Relaxed structures from a DFT study of the gas-phase reaction HF + cyclo[NHSiH2NHSiH2] → NH2SiH2NHSiH2F; second reactant: a molecular model of a silazane ring of two Si, surface modeled: silicon nitride

They can include metastable forms and fragments. Learned potentials proposed many of the starting structures.

A free molecule (1 F, 7 H, 2 N and 2 Si atoms, singlet), relaxed in ωB97X-D3(BJ):
12
pbc="F F F"
N 1.032 -0.767 -1.156
H 1.251 -1.668 -1.548
H 1.853 -0.208 -0.982
Si -0.541 -0.102 -1.241
H -1.438 -1.258 -1.501
H -0.784 0.923 -2.295
N -0.822 0.694 0.269
H -1.358 1.549 0.258
Si -0.025 0.277 1.719
H -0.697 0.961 2.849
H 0.024 -1.188 1.897
F 1.504 0.786 1.731

The reactants' complex (1 F, 7 H, 2 N and 2 Si atoms, singlet), relaxed in ωB97X-D3(BJ):
12
pbc="F F F"
F 1.16 2.268 -1.338
H 0.937 1.666 -0.624
N 0.49 0.541 0.586
H 0.918 0.893 1.43
Si 0.825 -1.058 -0.079
H 1.432 -1.979 0.918
H 1.663 -1.068 -1.301
N -0.875 -1.22 -0.343
H -1.412 -1.833 -0.929
Si -1.246 0.29 0.411
H -1.952 0.222 1.717
H -1.941 1.277 -0.449
